Relaxed point defects in TeSSeCdHg2 (Cc)

Each is one defect in a periodic cell, named by the atoms that it adds and removes. Nearby atoms may have rearranged, and its site needn't be the most stable one. Unless it was free, the lattice is the bulk crystal's, which may come from another functional.

Hg in place of one Se atom (Cd8Hg17S8Se7Te8, charge -1, atomic moments summing to 0.6 μB), relaxed in r2SCAN+rVV10:
48
Lattice="-6.2905 6.5459 7.1254 -6.2905 -6.5459 7.1254 8.8303 6.5459 7.1169" pbc="T T T"
Te -1.234 -1.115 3.601
Se -1.307 3.412 3.717
Hg -2.618 1.186 4.337
Hg 1.224 3.097 4.503
S -2.635 5.606 7.12
S -6.289 -0.936 7.224
Te -2.473 1.189 7.157
Se 1.208 3.243 7.178
S 5.023 5.385 7.16
Hg -0.15 5.413 7.788
Hg -3.816 -1.134 7.904
Hg -3.886 3.493 7.885
Hg 7.563 5.467 7.91
Cd 0.216 0.958 8.085
Hg 3.787 3.373 8.055
Cd 3.575 7.126 8.361
S 0.023 1.09 10.638
Se -3.91 3.432 10.599
Te 0.012 5.55 10.616
Te -3.783 -1.112 10.727
S -7.612 1.082 10.699
S -3.774 7.626 10.74
Se 3.674 3.384 10.768
S 3.715 7.622 10.793
Hg -1.371 3.197 11.348
Hg 2.583 0.981 11.405
Hg -5.131 1.218 11.417
Hg -8.92 3.128 11.536
Hg 2.571 9.922 11.485
Hg -1.287 7.892 11.609
Cd -8.873 -0.935 11.692
Cd -1.136 -0.917 11.708
Cd -4.892 5.596 11.825
Cd 2.592 5.561 11.815
Hg -0.841 1.848 13.87
Hg -1.382 4.689 13.998
Te -5.106 1.251 14.246
Te 2.511 1.295 14.222
Se 2.428 9.776 14.172
Se -8.822 3.219 14.26
S -4.801 5.536 14.326
Te -1.423 7.534 14.354
Hg -6.314 3.715 15.086
Cd 1.254 7.638 15.235
Cd -9.998 1.097 15.331
Hg 1.019 3.682 15.29
Te -2.417 5.408 17.337
Se -6.312 3.456 17.796

Hg in place of one Se atom (Cd8Hg17S8Se7Te8, charge -3, atomic moments summing to 0.6 μB), loosely relaxed in r2SCAN+rVV10:
48
Lattice="-6.2905 6.5459 7.1254 -6.2905 -6.5459 7.1254 8.8303 6.5459 7.1169" pbc="T T T"
Te -1.295 -1.048 3.535
Hg -2.605 1.37 4.238
Hg 1.301 3.074 4.481
S -6.149 -0.769 7.049
S 5.021 5.515 7.037
Te -6.241 -5.342 7.074
Te -2.484 1.277 7.063
Se 1.349 3.266 7.144
S -2.573 5.515 7.149
Hg 7.477 5.47 7.832
Hg -3.725 -1.086 7.89
Hg 3.998 3.41 7.966
Hg -3.981 3.478 8.018
Cd 0.184 1.075 8.058
Hg -0.13 5.274 8.087
Se -7.421 -3.102 10.61
S 0.085 1.115 10.58
Se -3.718 3.413 10.629
Te -3.777 -1.06 10.699
S -7.6 1.045 10.687
Se 3.751 3.406 10.691
S -3.684 7.594 10.73
S 3.697 7.58 10.667
Te -0.153 5.116 10.827
Hg 2.524 1.084 11.353
Hg -5.12 1.356 11.411
Hg -8.851 3.136 11.505
Hg 2.553 9.819 11.452
Cd -1.077 -0.913 11.571
Cd 2.505 5.584 11.606
Hg -1.072 7.659 11.562
Cd -8.705 -1.067 11.737
Cd -4.916 5.537 11.657
Hg -1.567 2.082 12.7
Hg -2.233 4.709 13.564
Hg 1.093 3.708 14.134
Se -8.845 3.21 14.229
S -5.05 5.574 14.205
Se 2.376 9.77 14.16
Te -5.197 1.095 14.256
Te -1.428 7.47 14.361
Hg -6.281 3.578 15.032
Cd -2.533 0.945 15.167
Cd 1.235 7.596 15.222
Cd -9.932 1.036 15.316
Hg -1.04 3.222 15.845
Te -2.384 5.435 17.51
Se -6.325 3.371 17.765

Hg in place of one Te atom (Cd8Hg17S8Se8Te7, charge +2), relaxed in r2SCAN+rVV10:
48
Lattice="-6.2905 6.5459 7.1254 -6.2905 -6.5459 7.1254 8.8303 6.5459 7.1169" pbc="T T T"
Te -1.217 -0.999 3.503
Hg -2.677 1.277 4.281
Hg 1.324 3.146 4.428
Hg -6.26 -5.44 7.124
S -6.272 -1.052 7.112
Te -2.511 1.134 7.071
Se 1.214 3.165 7.104
S -2.544 5.512 7.086
S 5.007 5.52 7.12
Hg -0.043 5.367 7.834
Hg -3.799 -1.192 7.885
Hg -3.716 3.45 8.037
Hg 3.709 3.427 7.975
Cd 0.093 0.979 8.114
Se -7.518 -3.2 10.637
S -7.571 1.038 10.638
Te -0.008 5.442 10.642
Te -3.745 -1.096 10.664
S -0.016 1.042 10.693
Se -3.808 3.354 10.683
Se 3.806 3.406 10.703
S -3.829 7.583 10.67
S 3.722 7.587 10.705
Hg 2.458 1.237 11.063
Hg -5.135 1.186 11.414
Hg -8.719 3.151 11.43
Hg 2.342 9.605 11.417
Hg -1.275 3.135 11.473
Hg -1.366 7.721 11.503
Cd -8.643 -1.013 11.668
Cd -1.123 -1.02 11.698
Cd -4.881 5.518 11.72
Cd 2.587 5.536 11.691
Se -8.871 3.178 14.134
Se 2.616 9.685 14.135
Te -5.005 1.142 14.21
Se -1.301 3.126 14.207
S -5.03 5.49 14.259
Te -1.243 7.66 14.281
Hg -6.337 3.441 15.032
Hg -2.585 5.334 15.086
Hg 0.987 11.423 15.083
Hg 0.99 3.814 15.184
Cd 1.436 7.572 15.213
Cd -2.413 0.99 15.314
Cd -9.647 1.026 15.353
Se -6.413 3.349 17.738
Te -2.51 5.391 17.914

Hg in place of one Te atom (Cd8Hg17S8Se8Te7, charge -2), loosely relaxed in r2SCAN+rVV10:
48
Lattice="-6.2905 6.5459 7.1254 -6.2905 -6.5459 7.1254 8.8303 6.5459 7.1169" pbc="T T T"
Te -1.197 -1.144 3.212
Hg -2.424 1.161 4.205
Hg 1.06 3.014 4.268
Te -2.487 1.135 7.019
Se 1.282 3.142 7.015
S 4.905 5.428 7.096
S -2.493 5.502 7.068
Hg -3.826 -1.215 7.809
Hg -0.017 5.263 7.843
Hg -3.822 3.469 7.896
Cd 0.121 1.039 8.102
Hg -5.955 -5.541 8.191
Hg 3.74 3.456 8.205
Cd -3.246 7.559 8.371
Se -7.635 -3.155 10.371
Te -3.858 -1.171 10.622
S -0.223 1.046 10.618
Se -3.869 3.41 10.609
S 3.855 7.563 10.562
S -7.59 1.055 10.736
Te 0.039 5.375 10.667
Se 3.595 3.099 10.824
S -3.582 7.615 10.915
Hg -8.936 3.24 11.312
Hg -5.104 1.206 11.438
Hg 2.864 9.734 11.385
Cd -8.765 -1.073 11.578
Hg -1.407 3.108 11.598
Cd 2.768 5.502 11.552
Hg -1.023 7.8 11.565
Cd -1.249 -1.048 11.665
Cd -4.979 5.596 11.668
Hg 1.638 1.096 12.539
Se -8.818 3.161 14.13
S 2.591 5.663 14.109
Se 2.558 9.535 14.119
Te -5.065 1.142 14.245
Hg 1.545 3.322 14.236
S -5.062 5.517 14.227
Hg 1.35 11.915 14.168
Se -1.317 3.279 14.271
Te -1.232 7.691 14.334
Cd -2.366 1.023 15.125
Hg -6.358 3.494 15.121
Hg -2.623 5.382 15.193
Cd 1.39 7.514 15.34
Se -6.165 3.441 17.805
Te -2.661 5.783 17.974

Hg in place of one Te atom (Cd8Hg17S8Se8Te7, charge -1, atomic moments summing to 0.6 μB), relaxed in r2SCAN+rVV10:
48
Lattice="-6.2905 6.5459 7.1254 -6.2905 -6.5459 7.1254 8.8303 6.5459 7.1169" pbc="T T T"
Te -1.199 -1.105 3.192
Hg -2.45 1.192 4.21
Hg 1.07 3.053 4.33
Te -2.446 1.115 7.024
Se 1.247 3.156 7.055
S 4.926 5.376 7.112
S -2.52 5.544 7.093
Hg -3.798 -1.216 7.815
Hg -3.774 3.44 7.868
Hg -0.023 5.32 7.856
Cd 0.16 1.009 8.153
Hg 3.693 3.4 8.222
Hg -6.032 -5.284 8.308
Cd -3.262 7.63 8.314
Se -7.647 -3.104 10.468
Te -3.834 -1.177 10.618
Se -3.872 3.399 10.584
S 3.847 7.545 10.589
S -0.121 1.038 10.668
S -7.584 1.061 10.674
Te 0.038 5.393 10.675
S -3.641 7.622 10.845
Se 3.574 3.046 10.87
Hg -8.941 3.206 11.255
Hg -5.113 1.191 11.396
Hg 2.775 9.697 11.398
Hg -1.394 3.093 11.459
Cd 2.763 5.467 11.543
Hg -1.105 7.802 11.516
Cd -8.773 -1.011 11.634
Cd -1.233 -1.032 11.672
Cd -4.966 5.576 11.656
Hg 1.849 0.905 12.521
Se -8.78 3.191 14.074
S 2.6 5.585 14.103
Se 2.567 9.613 14.123
Te -5.028 1.147 14.209
Se -1.35 3.184 14.184
S -5.027 5.512 14.208
Te -1.215 7.705 14.297
Hg 1.308 11.96 14.344
Hg 1.299 3.427 14.438
Hg -6.312 3.484 15.108
Hg -2.562 5.385 15.117
Cd -2.363 0.943 15.171
Cd 1.424 7.517 15.263
Se -6.196 3.431 17.788
Te -2.631 5.696 17.899

Cd in place of one S atom (Cd9Hg16S7Se8Te8, charge +2), relaxed in r2SCAN+rVV10:
48
Lattice="-6.2905 6.5459 7.1254 -6.2905 -6.5459 7.1254 8.8303 6.5459 7.1169" pbc="T T T"
Te -1.316 -1.111 3.551
Hg 1.277 3.064 4.307
Hg -2.52 1.278 4.357
Se 1.165 3.233 7.025
Te -2.541 1.099 7.13
Cd 5.018 5.359 7.101
S -2.556 5.512 7.131
Hg -3.864 -1.242 7.866
Hg -3.769 3.44 7.949
Hg -0.147 5.338 7.987
Cd 0.105 1.04 8.052
Hg 3.451 3.013 8.235
S 0.058 1.13 10.613
Se -3.813 3.408 10.635
Se -7.537 -3.14 10.668
Te -3.731 -1.132 10.688
S -7.525 0.998 10.706
Te 0.01 5.415 10.742
S -3.816 7.539 10.652
Se 3.836 3.415 10.762
S 3.824 7.589 10.764
Cd -1.013 -1.016 11.219
Hg -5.049 1.23 11.359
Hg 2.512 1.186 11.388
Hg -1.389 7.749 11.373
Hg -1.333 3.086 11.488
Hg 2.548 9.686 11.53
Hg -8.722 3.04 11.562
Cd -8.67 -1.016 11.734
Cd -4.967 5.53 11.702
Cd 2.625 5.57 11.723
Te -5.036 1.038 14.177
Te 2.527 1.234 14.181
Se -8.826 3.159 14.23
Se -1.279 3.203 14.18
S -5.062 5.514 14.234
Te -1.201 7.681 14.183
Se 2.526 9.651 14.201
S 2.515 5.51 14.258
Hg -6.277 3.404 14.979
Hg -2.614 5.381 14.975
Hg 1.186 3.518 15.121
Hg 1.614 11.908 15.06
Cd -9.967 1.009 15.242
Cd 1.389 7.527 15.302
Cd -2.615 1.383 15.448
Se -6.235 3.272 17.709
Te -2.447 5.423 17.771

Cd in place of one S atom (Cd9Hg16S7Se8Te8, charge +4), loosely relaxed in r2SCAN+rVV10:
48
Lattice="-6.2905 6.5459 7.1254 -6.2905 -6.5459 7.1254 8.8303 6.5459 7.1169" pbc="T T T"
Te -1.334 -1.007 3.637
Se -1.238 3.243 3.742
Hg 1.345 2.923 4.424
Hg -2.783 1.269 4.483
Se 1.076 3.244 7.071
Te -2.619 0.928 7.233
S -2.506 5.476 7.157
Te -6.215 -5.266 7.277
Hg -3.721 3.385 7.747
Cd 0.086 0.957 7.814
Hg -4.015 -1.431 7.901
Hg -0.094 5.45 8.094
Hg -6.916 5.288 8.16
Hg 3.276 2.977 8.328
S 0.053 1.064 10.536
Se -4.098 3.385 10.49
Te -3.868 -1.238 10.689
S -7.564 0.918 10.73
S -3.834 7.433 10.658
Cd -1.141 -1.095 10.802
Hg -1.627 2.975 10.754
Se 3.924 3.447 10.768
Te -0.08 5.288 10.835
S 3.643 7.578 10.875
Hg -5.079 1.139 11.335
Hg -8.55 3.068 11.46
Hg -1.458 7.629 11.476
Hg 3.274 1.098 11.639
Hg 2.289 9.684 11.615
Cd 2.551 5.466 11.748
Cd -8.621 -1.103 11.777
Cd -5 5.495 11.799
Cd 0.298 1.713 12.928
Te -4.906 0.964 14.128
Se -8.806 3.158 14.153
Se -1.333 3.28 14.207
Te -1.138 7.878 14.233
Se 2.533 9.608 14.222
S -5.034 5.382 14.306
S 2.418 5.429 14.275
Hg -6.277 3.213 14.95
Hg -2.672 5.776 15.051
Cd -9.68 1.019 15.313
Cd 1.443 7.492 15.351
Hg 0.997 3.728 15.48
Cd -2.674 1.585 15.62
Se -6.359 3.145 17.662
Te -2.401 5.208 17.776

Cd in place of one S atom (Cd9Hg16S7Se8Te8, charge -2), loosely relaxed in r2SCAN+rVV10:
48
Lattice="-6.2905 6.5459 7.1254 -6.2905 -6.5459 7.1254 8.8303 6.5459 7.1169" pbc="T T T"
Te -1.25 -1.204 3.117
Hg -2.445 0.945 4.327
Hg 1.16 3.042 4.476
Te -2.484 1.097 7.149
Se 1.402 3.189 7.126
S -2.523 5.477 7.148
Se -6.399 3.338 7.338
Te -6.342 -5.698 7.393
Hg -3.889 -1.204 7.923
Hg -0.05 5.231 7.897
Cd 0.231 1.038 8.038
Hg -3.834 3.407 7.952
Cd -3.612 7.515 8.199
Hg 3.665 4.691 8.331
Cd 3.636 7.441 8.437
S 0.167 1.068 10.594
Se -7.628 -3.214 10.739
Te -3.692 -1.197 10.743
S -7.584 1.019 10.723
Se -3.796 3.348 10.692
S -3.769 7.559 10.742
Se 3.736 3.259 10.81
Te -0.005 5.396 10.753
S 3.769 7.595 10.961
Cd -0.918 -1.105 11.29
Hg -5.102 1.144 11.39
Hg -1.275 2.997 11.485
Hg -8.795 3.249 11.508
Cd -5.079 5.526 11.635
Hg -1.295 7.765 11.607
Cd -8.79 -1.006 11.706
Hg 2.697 1.045 11.741
Cd 2.665 5.446 11.788
Hg 2.665 9.758 11.83
Cd -0.34 0.306 13.848
Hg -0.311 10.667 13.785
Te -5.126 1.115 14.217
Se -8.909 3.156 14.233
S -4.995 5.519 14.172
Se -1.248 2.867 14.268
S 2.45 5.519 14.34
Te -1.379 8.059 14.4
Hg -2.163 5.367 14.511
Hg -6.337 3.539 14.903
Hg 1.419 3.344 15.144
Cd 1.303 7.602 15.259
Se -6.125 3.18 17.611
Te -2.498 5.365 17.612

Cd in place of one S atom (Cd9Hg16S7Se8Te8, charge -1, atomic moments summing to 0.6 μB), relaxed in r2SCAN+rVV10:
48
Lattice="-6.2905 6.5459 7.1254 -6.2905 -6.5459 7.1254 8.8303 6.5459 7.1169" pbc="T T T"
Te -1.237 -1.146 3.06
Hg -2.432 0.968 4.318
Hg 1.201 3.095 4.537
Te -2.418 1.113 7.131
S -2.569 5.477 7.132
S -6.339 -1.029 7.217
Se 1.454 3.264 7.189
Se -6.401 3.316 7.352
Hg -3.845 -1.167 7.92
Hg -0.133 5.241 7.918
Hg -3.829 3.373 7.953
Cd 0.285 1.071 8.074
Cd -3.652 7.523 8.187
Hg 3.709 4.803 8.264
Cd 3.56 7.591 8.455
S 0.134 1.059 10.635
Se -7.581 -3.206 10.74
Te -3.671 -1.17 10.746
S -7.57 1.029 10.722
Se -3.781 3.37 10.691
Se 3.81 3.383 10.692
S -3.799 7.591 10.722
Te -0.001 5.382 10.759
S 3.783 7.62 10.959
Cd -0.906 -1.124 11.297
Hg -5.083 1.176 11.378
Hg 2.69 1.156 11.492
Hg -8.705 3.275 11.48
Hg -1.279 3.013 11.558
Cd -5.074 5.54 11.607
Hg -1.35 7.7 11.632
Cd -8.763 -1.003 11.689
Cd 2.657 5.482 11.79
Hg 2.621 9.736 11.847
Hg -0.33 10.467 13.712
Cd -0.335 0.101 14.192
Te -5.163 1.104 14.209
Se -8.937 3.16 14.191
S -5.034 5.512 14.161
Te 2.47 0.878 14.281
Se -1.188 2.85 14.299
Te -1.422 7.869 14.436
Hg -2.351 5.223 14.639
Hg -6.375 3.513 14.927
Hg 1.511 3.334 15.176
Cd 1.302 7.571 15.26
Se -6.157 3.136 17.628
Te -2.499 5.34 17.638

Cd in place of one Se atom (Cd9Hg16S8Se7Te8, charge +2), loosely relaxed in r2SCAN+rVV10:
48
Lattice="-6.2905 6.5459 7.1254 -6.2905 -6.5459 7.1254 8.8303 6.5459 7.1169" pbc="T T T"
Te -1.189 -1.153 3.555
Hg -2.525 1.126 4.352
Hg 1.225 3.099 4.46
Te -2.478 1.151 7.148
Se 1.209 3.229 7.131
S 5.109 5.542 7.107
S -6.301 -1.032 7.174
S -2.5 5.589 7.151
Hg -3.804 -1.185 7.842
Hg -3.805 3.52 7.835
Hg -0.018 5.491 7.788
Hg 3.707 3.516 7.937
Cd 0.178 0.97 8.066
Cd 3.718 7.2 8.309
S 0.1 0.964 10.639
Se -3.875 3.38 10.592
Se 3.81 3.43 10.623
Te -3.743 -1.169 10.655
S -7.542 1.051 10.705
Te 0.019 5.381 10.705
S -3.812 7.614 10.667
Se -7.595 -3.183 10.754
S 3.815 7.585 10.753
Hg -1.399 2.885 10.868
Hg -5.075 1.124 11.381
Hg 2.6 1.236 11.363
Hg -1.385 7.734 11.386
Hg -8.82 3.096 11.512
Hg 2.414 9.578 11.505
Cd -8.648 -0.964 11.742
Cd -1.151 -0.994 11.705
Cd -4.865 5.575 11.711
Cd 2.684 5.523 11.771
Cd -0.768 4.141 13.556
Te 2.492 1.158 14.17
Te -4.958 1.288 14.215
Se -8.839 3.18 14.198
S -4.982 5.459 14.237
Te -1.172 7.793 14.204
Se 2.529 9.714 14.186
Hg 1.281 11.873 15.017
Hg -6.413 3.526 15.165
Hg -2.628 5.602 15.162
Cd -10.004 1.058 15.257
Hg 1.35 3.422 15.276
Cd 1.443 7.58 15.301
Se -6.34 3.367 17.804
Te -2.461 5.348 17.875

Cd in place of one Se atom (Cd9Hg16S8Se7Te8, charge +4), loosely relaxed in r2SCAN+rVV10:
48
Lattice="-6.2905 6.5459 7.1254 -6.2905 -6.5459 7.1254 8.8303 6.5459 7.1169" pbc="T T T"
Te -1.19 -1.183 3.565
Se -1.252 3.344 3.693
Hg -2.503 1.104 4.264
Hg 1.295 2.992 4.519
Te -2.583 1.199 7.063
S -2.592 5.485 7.128
S 5.042 5.488 7.112
S -6.332 -0.96 7.188
Se 1.189 3.1 7.185
Hg -0.111 5.358 7.43
Hg -3.955 3.479 7.889
Hg 7.473 5.267 7.938
Hg -3.456 -1.2 7.993
Cd -0.003 0.887 8.077
Hg 3.547 3.722 8.112
Hg -6.896 -3.149 8.337
Cd 3.613 7.119 8.317
S 0.025 0.9 10.638
Se -3.87 3.373 10.601
Te 0.108 5.31 10.583
Te -3.832 -1.199 10.719
Se 3.837 3.254 10.679
S -3.814 7.532 10.664
S 3.828 7.556 10.735
S -7.536 1.018 10.776
Hg -1.385 2.894 10.807
Hg -1.369 7.702 11.177
Hg 2.472 1.137 11.399
Hg -5.051 1.169 11.401
Hg 2.424 9.536 11.404
Hg -8.751 3.091 11.549
Cd -8.679 -1 11.716
Cd -1.231 -1.046 11.698
Cd 2.898 5.437 11.724
Cd -4.877 5.531 11.734
Cd 0.136 5.586 13.344
Se 2.434 9.725 14.106
Te 2.444 1.066 14.184
Te -5.048 1.197 14.228
Se -8.894 3.082 14.214
S -5.118 5.411 14.236
Te -1.261 7.84 14.192
Hg -6.459 3.43 15.177
Cd -10.052 0.953 15.25
Hg -2.934 5.942 15.285
Cd 1.431 7.738 15.431
Se -6.349 3.351 17.816
Te -2.471 5.308 17.87

Cd in place of one Se atom (Cd9Hg16S8Se7Te8, charge -2), relaxed in r2SCAN+rVV10:
48
Lattice="-6.2905 6.5459 7.1254 -6.2905 -6.5459 7.1254 8.8303 6.5459 7.1169" pbc="T T T"
Te -1.261 -1.037 3.429
Se -1.066 3.399 3.769
Hg -2.568 1.28 4.416
Hg 1.46 2.994 4.539
S 5.138 5.545 6.996
S -2.61 5.555 7.097
Te -2.526 1.04 7.188
Se 1.346 3.186 7.209
Hg 7.687 5.601 7.679
Hg -0.176 5.256 7.796
Hg -3.936 -1.316 7.921
Hg -3.86 3.419 7.897
Hg 3.905 3.633 8.096
Cd 0.187 0.991 8.18
S -7.55 1.064 10.638
Se -3.737 3.403 10.557
S 3.798 7.64 10.615
Te -3.78 -1.099 10.711
S 0.014 1.242 10.663
Se 3.756 3.352 10.718
Te -0.05 5.13 10.731
S -3.615 7.55 10.676
Hg 2.43 0.993 11.392
Hg -5.098 1.331 11.432
Hg -8.814 3.164 11.42
Hg -0.994 7.655 11.408
Hg 2.576 9.79 11.396
Cd -1.076 -0.843 11.555
Cd -4.916 5.528 11.565
Cd 2.646 5.623 11.552
Cd -8.667 -1.006 11.679
Hg -1.982 2.484 12.724
Cd 0.07 4.618 13.647
S -5.026 5.523 14.148
S 2.44 5.537 14.141
Se 2.478 9.808 14.097
Te 2.529 1.492 14.176
Se -8.794 3.181 14.158
Te -1.27 7.829 14.22
Te -5.043 1.053 14.293
Hg -2.479 5.071 14.455
Hg -6.274 3.467 15.03
Cd -2.258 1.046 15.135
Cd 1.379 7.635 15.183
Cd -10.024 1.066 15.253
Hg -0.038 2.659 15.708
Te -2.359 5.445 17.493
Se -6.284 3.442 17.723

Cd in place of one Se atom (Cd9Hg16S8Se7Te8, charge -4), relaxed in r2SCAN+rVV10:
48
Lattice="-6.2905 6.5459 7.1254 -6.2905 -6.5459 7.1254 8.8303 6.5459 7.1169" pbc="T T T"
Te -1.27 -1.01 3.41
Hg -2.494 1.35 4.395
Hg 1.574 3.109 4.549
S 5.039 5.797 6.96
Te -6.286 -5.032 7.133
Se -2.585 -3.301 7.061
S -2.747 5.465 7.144
Te -2.561 1.265 7.194
Se 1.517 3.288 7.194
Hg 4.421 3.479 7.722
Hg -0.278 5.149 7.732
Hg 7.602 5.67 7.661
Hg -4 -1.09 7.762
Cd 0.208 1.151 8.005
Hg -4.225 3.421 8.034
S 0.3 1.117 10.495
Se 3.856 3.463 10.536
Te -3.671 -1.024 10.613
Se -3.659 3.47 10.611
Te 0.003 5.279 10.624
S -7.469 1.1 10.667
S -3.562 7.611 10.684
S 3.806 7.604 10.821
Se -7.27 -3.091 10.877
Cd -0.97 -0.829 11.481
Hg 2.691 1.198 11.465
Hg -4.966 1.379 11.51
Hg -8.814 3.166 11.469
Cd -4.914 5.601 11.529
Hg 2.779 9.898 11.472
Hg -0.891 7.773 11.559
Cd 2.616 5.531 11.695
Cd -8.565 -0.974 11.755
Hg -1.522 2.146 12.538
Cd -0.597 4.629 13.465
S -5.3 5.601 14.024
Se 2.191 9.743 14.141
S 2.39 5.359 14.236
Te -5.124 0.971 14.294
Te -1.45 7.323 14.299
Hg -3.13 3.955 14.859
Hg -6.329 3.444 14.958
Cd 1.249 7.413 15.213
Cd -9.983 1.072 15.274
Cd -2.341 1.267 15.346
Hg 0.007 2.88 15.636
Te -2.231 5.542 17.565
Se -6.165 3.455 17.722

Cd in place of one Se atom (Cd9Hg16S8Se7Te8, charge -1, atomic moments summing to 0.7 μB), relaxed in r2SCAN+rVV10:
48
Lattice="-6.2905 6.5459 7.1254 -6.2905 -6.5459 7.1254 8.8303 6.5459 7.1169" pbc="T T T"
Te -1.237 -1.096 3.463
Hg -2.567 1.209 4.402
Hg 1.286 2.998 4.401
S 5.103 5.511 7.027
Se 1.267 3.149 7.111
S -2.515 5.544 7.091
Te -2.523 1.02 7.174
Hg 7.633 5.521 7.718
Hg -0.043 5.322 7.813
Hg -3.892 -1.351 7.928
Hg -3.7 3.429 7.97
Hg 3.778 3.6 8.034
Cd 0.139 1.024 8.238
S -7.58 1.037 10.637
S 3.806 7.649 10.6
Se -7.518 -3.196 10.675
Te -3.804 -1.14 10.718
S -0.1 1.267 10.738
Se -3.679 3.34 10.683
Se 3.725 3.356 10.683
Te -0.075 5.165 10.709
S -3.679 7.543 10.689
Hg 2.346 1.076 11.341
Hg -5.144 1.264 11.386
Hg -8.855 3.138 11.425
Hg -1.082 7.681 11.358
Cd 2.625 5.636 11.523
Hg 2.595 9.757 11.467
Cd -1.091 -0.895 11.588
Cd -4.895 5.49 11.623
Cd -8.695 -1.05 11.658
Hg -1.897 2.802 12.817
Cd 0.065 4.842 13.709
S 2.477 5.556 14.123
Te 2.609 1.364 14.152
Se -8.772 3.146 14.164
S -5.018 5.571 14.201
Te -1.211 7.866 14.203
Se 2.604 9.819 14.164
Te -4.983 1.134 14.255
Hg -2.489 5.204 14.624
Cd -2.278 1.046 15.137
Hg -6.259 3.506 15.068
Cd 1.461 7.668 15.192
Cd -9.948 1.023 15.272
Hg 0.109 2.437 15.382
Te -2.421 5.462 17.551
Se -6.261 3.432 17.748

Cd in place of one Se atom (Cd9Hg16S8Se7Te8, charge -3, atomic moments summing to 0.6 μB), loosely relaxed in r2SCAN+rVV10:
48
Lattice="-6.2905 6.5459 7.1254 -6.2905 -6.5459 7.1254 8.8303 6.5459 7.1169" pbc="T T T"
Te -1.254 -1.078 3.412
Se -1.066 3.368 3.754
Hg -2.543 1.228 4.393
Hg 1.488 3.067 4.472
S 5.03 5.686 7.013
Te -6.264 -5.161 7.148
Se -2.599 -3.341 7.062
Se 1.454 3.258 7.148
S -2.653 5.464 7.126
Te -2.554 1.222 7.177
Hg -0.193 5.226 7.74
Hg 7.542 5.566 7.661
Hg -3.969 -1.145 7.812
Hg 4.166 3.515 7.953
Cd 0.165 1.162 8.074
Hg -4.06 3.441 8.079
S -7.496 1.052 10.646
S 0.23 1.096 10.556
S 3.834 7.68 10.626
Te -3.703 -1.044 10.651
Se -3.658 3.427 10.68
Se 3.819 3.434 10.652
Te -0.019 5.268 10.685
S -3.568 7.581 10.698
Hg 2.635 1.129 11.471
Hg -5.053 1.345 11.533
Hg -8.797 3.114 11.472
Hg -0.957 7.811 11.53
Hg 2.762 9.894 11.529
Cd -0.997 -0.907 11.55
Cd -4.904 5.573 11.565
Cd 2.654 5.636 11.625
Cd -8.621 -1.008 11.722
Hg -1.557 2.109 12.505
Cd -0.719 4.722 13.435
S -5.352 5.629 14.05
S 2.463 5.432 14.165
Se 2.331 9.735 14.169
Te -5.055 1.048 14.344
Te -1.415 7.456 14.295
Hg -3.157 4.089 14.783
Hg -6.375 3.475 14.972
Cd -2.14 1.408 15.18
Cd 1.298 7.457 15.169
Cd -9.955 1.019 15.284
Hg 0.369 3.218 15.443
Te -2.27 5.522 17.53
Se -6.143 3.45 17.723

Cd in place of one Te atom (Cd9Hg16S8Se8Te7, charge +2), relaxed in r2SCAN+rVV10:
48
Lattice="-6.2905 6.5459 7.1254 -6.2905 -6.5459 7.1254 8.8303 6.5459 7.1169" pbc="T T T"
Te -1.207 -1.028 3.526
Hg -2.654 1.255 4.309
Hg 1.319 3.137 4.461
S -6.265 -1.047 7.111
Te -2.476 1.126 7.093
Se 1.233 3.185 7.125
S -2.54 5.516 7.081
S 5.028 5.532 7.118
Hg -3.797 -1.197 7.875
Hg -0.054 5.382 7.855
Hg -3.724 3.441 7.989
Hg 3.749 3.43 7.965
Cd 0.146 0.983 8.12
Se -7.511 -3.217 10.632
S -7.551 1.034 10.642
Te -3.74 -1.117 10.658
S 0.002 1.041 10.697
Se -3.8 3.357 10.654
Se 3.803 3.392 10.701
Te 0.007 5.435 10.657
S -3.827 7.585 10.659
S 3.746 7.585 10.708
Hg 2.467 1.221 11.178
Hg -5.102 1.186 11.397
Hg -8.742 3.124 11.437
Hg -1.359 7.733 11.441
Hg 2.397 9.618 11.436
Hg -1.286 3.123 11.458
Cd -8.623 -1.023 11.661
Cd -1.123 -1.016 11.69
Cd -4.858 5.513 11.724
Cd 2.612 5.536 11.69
Se -8.85 3.177 14.142
Se 2.604 9.689 14.147
Te -4.995 1.137 14.197
Cd 2.481 1.112 14.244
Se -1.282 3.12 14.202
Te -1.229 7.67 14.238
S -5.01 5.481 14.258
Hg -6.313 3.43 15.058
Hg -2.553 5.343 15.052
Hg 1.027 11.492 15.089
Hg 1.038 3.76 15.16
Cd 1.424 7.568 15.222
Cd -9.69 1.028 15.327
Cd -2.412 0.994 15.317
Se -6.372 3.359 17.751
Te -2.482 5.397 17.891

Cd in place of one Te atom (Cd9Hg16S8Se8Te7, charge +4), relaxed in r2SCAN+rVV10:
48
Lattice="-6.2905 6.5459 7.1254 -6.2905 -6.5459 7.1254 8.8303 6.5459 7.1169" pbc="T T T"
Cd 0.112 1.331 3.175
Te -1.331 -1.074 3.608
Hg -2.907 1.377 4.335
Hg 1.805 3.466 4.827
Te -2.547 1.121 7.051
S -2.541 5.479 7.064
S 5.043 5.527 7.082
Se 1.227 3.115 7.266
Hg -3.898 -1.239 7.615
Hg -0.064 5.37 7.772
Hg -3.814 3.446 7.915
Hg 3.803 3.485 7.97
Cd 0.035 0.87 8.074
Cd -3.033 7.542 8.348
Te -3.638 -1.075 10.434
Se -7.646 -3.123 10.531
S -7.452 1.02 10.569
S -0.016 1.049 10.625
Se -3.808 3.29 10.553
Te -0.07 5.42 10.578
S 3.602 7.597 10.644
Se 3.8 3.432 10.685
S -3.757 7.569 10.736
Hg 2.445 1.238 10.881
Hg 2.332 9.693 11.349
Hg -5.014 1.117 11.414
Hg -1.308 3.107 11.389
Hg -8.928 2.763 11.499
Cd 2.507 5.538 11.628
Hg -0.92 7.807 11.648
Cd -1.081 -0.99 11.684
Cd -8.668 -0.858 11.691
Cd -4.806 5.349 11.72
Se -8.843 3.148 14.123
Se -1.371 3.082 14.098
Se 2.558 9.727 14.056
Te -4.976 1.087 14.163
S -5.013 5.471 14.216
S 2.483 5.511 14.16
Te -1.295 7.632 14.331
Hg -6.281 3.402 14.891
Hg 0.838 3.912 15.05
Hg -2.597 5.235 15.058
Cd 1.416 7.616 15.139
Hg 0.964 11.374 15.182
Cd -2.395 0.962 15.283
Se -6.405 3.425 17.615
Te -2.475 5.422 17.866
